Relaxed surfaces of Ba2SbI (R-3m)

Miller indices refer to the conventional cell with roughly a = 5.1 Å, c = 25.6 Å. A slab's termination, or an adsorbate's site, needn't be the most stable one. Unless it was free, the lattice is the bulk crystal's, which may come from another functional.

A (0001) slab (8 Ba, 4 I and 4 Sb atoms), relaxed in r2SCAN:
16
Lattice="5.0828 0 0 0 8.8037 0 0 0 32.4096" pbc="T T F"
I 0 0.119 8.102
Ba 2.541 7.508 10.153
Ba 0 2.784 10.364
Sb 0 5.867 11.922
Sb 2.541 1.465 12.183
Ba 2.541 4.48 13.792
Ba 0 8.723 13.894
I 0 2.976 16.177
I 2.541 7.295 16.232
Ba 2.541 1.548 18.515
Ba 0 5.791 18.618
Sb 0 0.002 20.227
Sb 2.541 4.404 20.487
Ba 2.541 7.487 22.045
Ba 0 2.763 22.257
I 2.541 1.348 24.308

A (0001) slab (4 Ba, 2 I and 2 Sb atoms), relaxed in r2SCAN with the first 3 atoms held:
8
Lattice="5.0828 0 0 -2.5414 4.4018 0 0 0 30.0532" pbc="T T F"
Sb 2.541 1.467 12.052
Ba 0 0 13.848
I 0 2.935 16.205
I 0 0 8.101
Ba 0 2.935 9.912
Ba 2.541 1.467 18.365
Sb 0 0 20.294
Ba 0 2.935 21.971

A (10-14) slab (8 Ba, 4 I and 4 Sb atoms), relaxed in r2SCAN:
16
Lattice="5.0828 0 0 0 10.1694 0 0 0 26.9077" pbc="T T F"
I 2.541 2.603 8.092
Ba 0 5.383 8.054
Sb 2.541 7.575 8.074
Ba 0 9.903 8.249
Ba 2.541 7.856 11.499
I 0 5.079 11.656
Sb 0 10.163 11.664
Ba 2.541 2.302 11.803
Ba 0 0.239 15.105
Sb 2.541 2.547 15.244
I 2.541 7.631 15.252
Ba 0 4.854 15.408
Ba 2.541 2.807 18.659
Sb 0 5.135 18.834
I 0 10.107 18.815
Ba 2.541 7.327 18.854

A (10-17) slab (24 Ba, 12 I and 12 Sb atoms), relaxed in r2SCAN:
48
Lattice="10.1656 0 0 -2.5414 13.2084 0 0 0 32.406" pbc="T T F"
I -0.003 7.539 7.95
Ba 2.397 5.066 8.838
Ba 7.769 5.062 8.841
Sb 5.078 2.9 9.261
Sb 0.005 2.762 9.436
Ba 2.589 0.714 9.923
Ba 7.578 0.734 9.939
I 2.576 11.346 10.733
I 7.582 11.341 10.687
Ba -0.006 8.652 11.419
Ba 5.087 8.715 11.651
Sb 2.554 6.401 11.999
Sb 7.612 6.392 12.004
Ba 5.079 4.132 12.483
Ba 0.004 4.131 12.587
I 2.566 1.489 13.461
I 7.6 1.496 13.469
Ba 7.626 12.054 14.312
Ba 2.541 12.065 14.384
Sb 0 9.787 14.752
Sb 5.084 9.785 14.856
Ba 2.52 7.522 15.251
Ba 7.646 7.521 15.254
I 0.003 4.897 16.226
I 5.08 4.888 16.18
Ba 2.563 2.263 17.155
Ba 7.602 2.265 17.152
Sb 10.164 0.001 17.55
Sb 5.083 -0.001 17.654
Ba 0.001 10.929 18.022
Ba 5.081 10.94 18.094
I 2.517 8.297 18.945
I 7.648 8.29 18.937
Ba 5.079 5.655 19.819
Ba 0.004 5.653 19.923
Sb 2.529 3.385 20.407
Sb 7.637 3.393 20.402
Ba -0.004 1.071 20.755
Ba 5.088 1.134 20.987
I -0.034 11.648 21.673
I 5.125 11.653 21.719
Ba 2.494 9.071 22.482
Ba 7.67 9.052 22.467
Sb 5.077 7.023 22.97
Sb 0.005 6.886 23.145
Ba 2.686 4.719 23.568
Ba 7.479 4.723 23.565
I 5.086 2.246 24.456

A (1 0 -1 10) slab (14 Ba, 7 I and 7 Sb atoms), relaxed in r2SCAN:
28
Lattice="5.0828 0 0 0 16.86 0 0 0 30.4899" pbc="T T F"
Ba 0 8.777 8.033
Sb 2.541 6.739 8.808
I 0 15.285 8.889
Ba 0 4.728 9.807
Ba 2.541 13.118 10.049
Sb 0 10.75 10.758
I 2.541 2.406 10.963
Ba 2.541 8.641 11.75
Ba 0 16.722 12.173
I 0 6.188 13.087
Sb 2.541 14.549 13.12
Ba 0 12.405 13.855
Ba 2.541 3.677 14.413
Sb 0 1.537 15.245
I 2.541 9.967 15.245
Ba 2.541 16.257 16.077
Ba 0 7.528 16.635
Sb 2.541 5.385 17.37
I 0 13.745 17.403
Ba 0 3.212 18.317
Ba 2.541 11.293 18.74
I 2.541 0.668 19.527
Sb 0 9.184 19.732
Ba 2.541 6.816 20.441
Ba 0 15.206 20.682
I 0 4.649 21.6
Sb 2.541 13.194 21.682
Ba 0 11.157 22.457
